Relaxed structures: Fm-3m GeTe(100) on I41/amd ScVO4(110)

5 cells of GeTe(100) on 3 of ScVO4(110), with [001] along [001]; the film is strained by +2.9% and −3.3% in the plane and +0.2% along its normal. The learned potential PET-MAD placed the film on the substrate, for up to three pairs of terminations. DFT then relaxed up to 6 Å on each side of the interface, with the rest of the substrate held and the rest of the film rigid, and the same atoms of each slab alone.

The interface (40 Ge, 96 O, 24 Sc, 40 Te and 24 V atoms), relaxed in r2SCAN+rVV10:
224
Lattice="3.2922 5.1561 0 -13.7592 5.1561 0 0 0 56" pbc="T T F"
O -1.333 1.105 6.928
O -6.718 4.062 6.925
O -1.034 4.062 6.925
O -9.409 6.261 6.928
O -3.725 6.261 6.928
O -9.11 9.218 6.925
V -6.876 2.584 7.763
V -1.192 2.584 7.763
V -9.268 7.74 7.763
Sc -10.915 5.165 8.021
Sc -5.231 5.165 8.021
Sc 0.453 5.165 8.021
O -2.611 2.284 8.733
O -5.472 2.877 8.75
O 0.211 2.877 8.75
O -10.687 7.44 8.733
O -5.003 7.44 8.733
O -7.864 8.033 8.75
O -9.465 4.738 9.386
O -3.781 4.738 9.386
O 1.903 4.738 9.386
O -12.368 5.58 9.384
O -6.685 5.58 9.384
O -1.001 5.58 9.384
Sc -4.035 2.58 10.233
Sc 1.649 2.58 10.233
Sc -6.427 7.736 10.233
V 0.002 0.001 10.288
V -8.073 5.157 10.288
V -2.39 5.157 10.288
O -0.193 1.397 11.216
O -7.876 3.754 11.206
O -2.193 3.754 11.206
O -8.269 6.553 11.216
O -2.585 6.553 11.216
O -10.268 8.91 11.206
O -3.025 1.418 11.745
O -5.047 3.737 11.748
O 0.637 3.737 11.748
O -11.101 6.574 11.745
O -5.417 6.574 11.745
O -7.439 8.893 11.748
Sc -6.88 2.578 12.673
Sc -1.196 2.578 12.673
V -10.917 5.156 12.673
V -5.234 5.156 12.673
V 0.45 5.156 12.673
Sc -9.271 7.734 12.673
O -12.285 4.733 13.598
O -6.602 4.733 13.598
O -0.918 4.733 13.598
O -9.549 5.579 13.598
O -3.865 5.579 13.598
O 1.818 5.579 13.598
O -5.406 2.155 14.143
O 0.278 2.155 14.143
O -2.67 3.001 14.143
O -7.797 7.311 14.143
O -10.745 8.157 14.143
O -5.061 8.157 14.143
Sc 0 0 15.068
V -4.038 2.578 15.068
V 1.646 2.578 15.068
Sc -8.075 5.156 15.068
Sc -2.392 5.156 15.068
V -6.429 7.734 15.068
O -9.913 3.997 15.993
O -4.229 3.997 15.993
O 1.454 3.997 15.993
O -11.921 6.315 15.993
O -6.237 6.315 15.993
O -0.554 6.315 15.993
O -1.004 1.159 16.538
O -7.071 3.997 16.538
O -1.388 3.997 16.538
O -9.079 6.315 16.538
O -3.396 6.315 16.538
O -9.463 9.153 16.538
V -6.88 2.578 17.463
V -1.196 2.578 17.463
Sc -10.917 5.156 17.463
Sc -5.234 5.156 17.463
Sc 0.45 5.156 17.463
V -9.271 7.734 17.463
O -2.564 2.155 18.389
O -5.512 3.001 18.389
O 0.172 3.001 18.389
O -10.639 7.311 18.389
O -4.955 7.311 18.389
O -7.903 8.157 18.389
O -9.443 4.733 18.933
O -3.76 4.733 18.933
O 1.924 4.733 18.933
O -12.391 5.579 18.933
O -6.707 5.579 18.933
O -1.024 5.579 18.933
V 0 0 19.858
Sc -4.038 2.578 19.858
Sc 1.646 2.578 19.858
V -8.075 5.156 19.858
V -2.392 5.156 19.858
Sc -6.429 7.734 19.858
O -0.181 1.426 20.775
O -7.898 3.731 20.798
O -2.201 3.726 20.769
O -8.272 6.581 20.782
O -2.573 6.561 20.819
O -10.304 8.896 20.801
O -3.033 1.397 21.298
O 0.656 3.753 21.306
O -5.429 6.542 21.341
O -7.471 8.983 21.251
O -5.014 3.725 21.351
O -11.124 6.595 21.39
Sc -1.196 2.576 22.219
V 0.457 5.156 22.224
Sc -9.336 7.724 22.233
V -5.233 5.133 22.264
V -10.934 5.154 22.272
Sc -3.585 7.725 22.274
O -6.646 4.66 23.13
O -0.946 4.691 23.119
O 1.852 5.608 23.128
O -12.342 4.785 23.181
O -9.528 5.589 23.193
O -3.839 5.557 23.189
O -7.752 7.624 23.528
O 0.285 2.239 23.708
O -2.708 2.886 23.685
O -5.002 7.922 23.85
O -10.678 8.086 23.923
O -5.444 2.276 23.951
Sc -8.195 4.81 24.505
Sc 3.229 5.116 24.52
Sc -2.273 5.314 24.479
V -6.541 7.566 24.668
V -3.941 2.613 24.8
V 1.58 2.626 24.751
O 1.487 4.143 25.447
O -6.921 6.082 25.483
O -0.559 6.224 25.456
O -9.775 3.848 25.56
O -3.563 4.145 25.777
O -12.413 6.356 25.813
Ge -3.486 4.366 27.777
Ge -12.329 6.529 27.866
Te -0.846 3.202 28.051
Te -10.493 9.388 28.114
Te -4.993 2.114 28.196
Te -9.674 5.416 28.229
Ge 0.642 5.537 28.245
Te -5.604 6.381 28.271
Ge -7.475 3.558 28.38
Ge -8.141 7.688 28.377
Ge -0.955 3.056 30.89
Ge -9.87 5.259 31.023
Te 0.836 5.841 31.04
Ge -5.678 6.17 31.035
Ge -10.591 9.277 31.034
Ge -5.016 2.055 31.054
Te -7.274 3.845 31.139
Te -8.021 7.974 31.14
Te -3.193 4.844 31.189
Te -12.126 6.945 31.17
Te -4.849 2.286 34.122
Te -0.781 3.317 34.122
Ge -7.272 3.833 34.122
Ge -3.203 4.864 34.122
Te -9.695 5.38 34.122
Ge 0.865 5.895 34.122
Te -5.626 6.411 34.122
Ge -12.117 6.927 34.122
Ge -8.049 7.958 34.122
Te -10.471 9.505 34.122
Ge -4.849 2.286 37.1
Ge -0.781 3.317 37.1
Te -7.272 3.833 37.1
Te -3.203 4.864 37.1
Ge -9.695 5.38 37.1
Te 0.865 5.895 37.1
Ge -5.626 6.411 37.1
Te -12.117 6.927 37.1
Te -8.049 7.958 37.1
Ge -10.471 9.505 37.1
Te -4.849 2.286 40.077
Te -0.781 3.317 40.077
Ge -7.272 3.833 40.077
Ge -3.203 4.864 40.077
Te -9.695 5.38 40.077
Ge 0.865 5.895 40.077
Te -5.626 6.411 40.077
Ge -12.117 6.927 40.077
Ge -8.049 7.958 40.077
Te -10.471 9.505 40.077
Ge -4.849 2.286 43.055
Ge -0.781 3.317 43.055
Te -7.272 3.833 43.055
Te -3.203 4.864 43.055
Ge -9.695 5.38 43.055
Te 0.865 5.895 43.055
Ge -5.626 6.411 43.055
Te -12.117 6.927 43.055
Te -8.049 7.958 43.055
Ge -10.471 9.505 43.055
Te -4.908 2.178 46.066
Te -0.839 3.209 46.066
Te -9.753 5.272 46.066
Te -5.684 6.303 46.066
Te -10.529 9.397 46.066
Ge -7.225 3.932 46.165
Ge -3.156 4.963 46.165
Ge 0.913 5.994 46.165
Ge -12.07 7.025 46.165
Ge -8.001 8.057 46.165
Ge -4.766 2.446 48.842
Ge -0.698 3.477 48.842
Ge -9.612 5.539 48.842
Ge -5.543 6.571 48.842
Ge -10.388 9.664 48.842
Te -7.338 3.7 49.029
Te -3.27 4.731 49.029
Te 0.799 5.763 49.029
Te -12.184 6.794 49.029
Te -8.115 7.825 49.029

The strained slab of Fm-3m GeTe(100) alone (40 Ge and 40 Te atoms), relaxed in r2SCAN+rVV10:
80
Lattice="3.2922 5.1561 0 -13.7592 5.1561 0 0 0 34.56" pbc="T T F"
Te -4.822 2.31 6.834
Te -0.752 3.344 6.834
Te -9.668 5.404 6.834
Te -5.598 6.435 6.834
Te -10.444 9.529 6.833
Ge -7.443 3.614 7.052
Ge -3.374 4.645 7.054
Ge 0.696 5.678 7.052
Ge -12.288 6.708 7.053
Ge -8.219 7.739 7.052
Ge -4.988 2.105 9.677
Ge -0.919 3.137 9.677
Ge -9.833 5.199 9.677
Ge -5.764 6.23 9.677
Ge -10.608 9.325 9.676
Te -7.261 3.843 9.804
Te -3.191 4.874 9.805
Te 0.878 5.906 9.804
Te -12.105 6.938 9.805
Te -8.036 7.968 9.804
Te -4.902 2.222 12.818
Te -0.833 3.253 12.818
Ge -7.325 3.769 12.818
Ge -3.256 4.8 12.818
Te -9.747 5.316 12.818
Ge 0.813 5.831 12.818
Te -5.679 6.347 12.818
Ge -12.17 6.863 12.818
Ge -8.101 7.894 12.818
Te -10.524 9.441 12.818
Ge -4.902 2.222 15.795
Ge -0.833 3.253 15.795
Te -7.325 3.769 15.795
Te -3.256 4.8 15.795
Ge -9.747 5.316 15.795
Te 0.813 5.831 15.795
Ge -5.679 6.347 15.795
Te -12.17 6.863 15.795
Te -8.101 7.894 15.795
Ge -10.524 9.441 15.795
Te -4.902 2.222 18.773
Te -0.833 3.253 18.773
Ge -7.325 3.769 18.773
Ge -3.256 4.8 18.773
Te -9.747 5.316 18.773
Ge 0.813 5.831 18.773
Te -5.679 6.347 18.773
Ge -12.17 6.863 18.773
Ge -8.101 7.894 18.773
Te -10.524 9.441 18.773
Ge -4.902 2.222 21.75
Ge -0.833 3.253 21.75
Te -7.325 3.769 21.75
Te -3.256 4.8 21.75
Ge -9.747 5.316 21.75
Te 0.813 5.831 21.75
Ge -5.679 6.347 21.75
Te -12.17 6.863 21.75
Te -8.101 7.894 21.75
Ge -10.524 9.441 21.75
Te -4.96 2.114 24.761
Te -0.891 3.145 24.761
Te -9.805 5.208 24.761
Te -5.737 6.239 24.761
Te -10.582 9.333 24.761
Ge -7.278 3.868 24.86
Ge -3.209 4.899 24.86
Ge 0.86 5.93 24.86
Ge -12.123 6.961 24.86
Ge -8.054 7.993 24.86
Ge -4.819 2.382 27.538
Ge -0.75 3.413 27.538
Ge -9.664 5.475 27.538
Ge -5.596 6.507 27.538
Ge -10.441 9.6 27.538
Te -7.391 3.636 27.724
Te -3.322 4.668 27.724
Te 0.747 5.699 27.724
Te -12.236 6.73 27.724
Te -8.167 7.761 27.724
